Relaxed crystal structures

CaEu3N2Br2 (Cm), relaxed in r2SCAN:
{"group": "Cm", "cell": {"a": 14.484, "b": 3.765, "c": 6.539, "beta": 98.66}, "sites": [["Ca", "2a", 0, 0, 0], ["Eu", "2a", 0.1796, 0, 0.7288], ["Eu", "2a", 0.4973, 0, 0.5002], ["Eu", "2a", 0.6798, 0, 0.2253], ["N", "2a", 0.0882, 0, 0.3598], ["N", "2a", 0.5879, 0, 0.8657], ["Br", "2a", 0.3444, 0, 0.1097], ["Br", "2a", 0.841, 0, 0.6184]]}

CaEu3S4 (Pm-3m), relaxed in r2SCAN:
{"group": "Pm-3m", "cell": {"a": 5.835}, "sites": [["Ca", "1a", 0, 0, 0], ["Eu", "3c", 0, 0.5, 0.5], ["S", "1b", 0.5, 0.5, 0.5], ["S", "3d", 0.5, 0, 0]]}

CaEu2H6 (P-62m), relaxed in r2SCAN:
{"group": "P-62m", "cell": {"a": 6.069, "c": 3.572}, "sites": [["Ca", "1b", 0, 0, 0.5], ["Eu", "2c", "1/3", "2/3", 0], ["H", "3f", 0.247, 0, 0], ["H", "3g", 0.5834, 0, 0.5]]}

CaEu2H5Br (R3m), relaxed in r2SCAN:
{"group": "R3m", "cell": {"a": 3.974, "c": 30.737}, "sites": [["Eu", "3a", 0, 0, 0], ["Eu", "3a", 0, 0, 0.7573], ["Ca", "3a", 0, 0, 0.526], ["Br", "3a", 0, 0, 0.2581], ["H", "3a", 0, 0, 0.6753], ["H", "3a", 0, 0, 0.3717], ["H", "3a", 0, 0, 0.0756], ["H", "3a", 0, 0, 0.4566], ["H", "3a", 0, 0, 0.844]]}

CaEu2H4Br2 (I4/mmm), relaxed in r2SCAN:
{"group": "I4/mmm", "cell": {"a": 4.006, "c": 20.696}, "sites": [["Ca", "2a", 0, 0, 0], ["Eu", "4e", 0, 0, 0.3689], ["Br", "4e", 0, 0, 0.1916], ["H", "8g", 0, 0.5, 0.0641]]}

CaEu2H6 (P-6), relaxed in r2SCAN:
{"group": "P-6", "cell": {"a": 6.043, "c": 3.639}, "sites": [["Eu", "1b", 0, 0, 0.5], ["Eu", "1c", "1/3", "2/3", 0], ["Ca", "1e", "2/3", "1/3", 0], ["H", "3j", 0.2612, 0.011, 0], ["H", "3k", 0.581, 0.0016, 0.5]]}
